Relaxed structures: Im-3m Li(110) on Pm-3m Ca3SnO(110)

4 cells of Li(110) on 1 of Ca3SnO(110), with [1-10] along [001]; the film is strained by −2.1% and −2.1% in the plane and +1.4% along its normal. The learned potential PET-MAD placed the film on the substrate, for up to three pairs of terminations. DFT then relaxed up to 6 Å on each side of the interface, with the rest of the substrate held and the rest of the film rigid, and the same atoms of each slab alone.

The interface (Ca21Li20O7Sn7), relaxed in r2SCAN+rVV10:
55
Lattice="4.8088 0 0 0 6.8006 0 0 0 48" pbc="T T F"
Ca 2.397 5.445 6.693
Ca 4.806 3.309 8.002
O 2.398 3.603 8.046
Sn 4.805 6.731 8.098
Ca 2.404 1.62 9.534
Ca 2.404 5.021 9.877
Ca 4.808 0.031 11.44
Sn 4.806 3.364 11.457
O 2.401 6.799 11.47
Ca 2.404 1.7 13.128
Ca 2.404 5.101 13.128
Sn 0 0 14.828
Ca 0 3.4 14.828
O 2.404 3.4 14.828
Ca 2.404 1.7 16.529
Ca 2.404 5.101 16.529
Ca 0 0 18.229
O 2.404 0 18.229
Sn 0 3.4 18.229
Ca 2.404 1.7 19.929
Ca 2.404 5.101 19.929
Sn 0 0 21.629
Ca 0 3.4 21.629
O 2.404 3.4 21.629
Ca 2.404 1.7 23.329
Ca 2.404 5.101 23.329
O 2.404 0.005 25.013
Sn 0 3.398 25.023
Ca 0 6.798 25.018
Ca 2.404 1.72 26.684
Ca 2.404 5.101 26.728
Sn 0 0.008 28.426
Ca 0 3.351 28.448
O 2.404 3.438 28.38
Li 2.404 1.812 29.52
Ca 2.404 5.217 30.125
Li 0.002 0.61 31.263
Li 4.806 3.731 32.011
Li 2.4 2.176 32.187
Li 2.514 0.077 33.867
Li 0.116 5.515 34.102
Li 0.08 1.895 34.205
Li 2.502 3.849 34.249
Li 0.119 0.311 36.587
Li 2.524 2.011 36.587
Li 0.119 3.712 36.587
Li 2.524 5.412 36.587
Li 2.521 0.315 39.024
Li 0.116 2.015 39.024
Li 2.521 3.716 39.024
Li 0.116 5.416 39.024
Li 0.108 0.318 41.407
Li 2.513 2.018 41.407
Li 0.108 3.718 41.407
Li 2.513 5.418 41.407

The strained slab of Im-3m Li(110) alone (Li20), relaxed in r2SCAN+rVV10:
20
Lattice="4.8088 0 0 0 6.8006 0 0 0 23.04" pbc="T T F"
Li 0.111 0.297 6.702
Li 2.515 1.998 6.702
Li 0.111 3.698 6.702
Li 2.515 5.398 6.702
Li 2.524 0.295 9.084
Li 0.12 1.995 9.084
Li 2.524 3.695 9.084
Li 0.12 5.395 9.084
Li 0.123 0.29 11.517
Li 2.528 1.99 11.517
Li 0.123 3.69 11.517
Li 2.528 5.391 11.517
Li 2.525 0.294 13.955
Li 0.12 1.994 13.955
Li 2.525 3.694 13.955
Li 0.12 5.394 13.955
Li 0.112 0.297 16.338
Li 2.517 1.997 16.338
Li 0.112 3.697 16.338
Li 2.517 5.397 16.338
